Relaxed structures: bilayer SrCl2O4

The layers stand free in vacuum.

One layer alone (4 Cl, 8 O and 2 Sr atoms), relaxed in r2SCAN+rVV10:
14
Lattice="5.9186 0 0 0 5.9438 0 0 0 25.92" pbc="T T F"
Cl 2.959 0 13.842
Cl 0 2.972 13.842
O 2.046 0.918 14.732
O 5.005 2.054 14.732
O 0.913 3.89 14.732
O 3.872 5.026 14.732
Sr 0 0 16.029
Sr 2.959 2.972 16.029
O 3.873 0.918 17.327
O 0.914 2.054 17.327
O 5.005 3.89 17.327
O 2.046 5.026 17.327
Cl 2.959 0 18.216
Cl 0 2.972 18.216
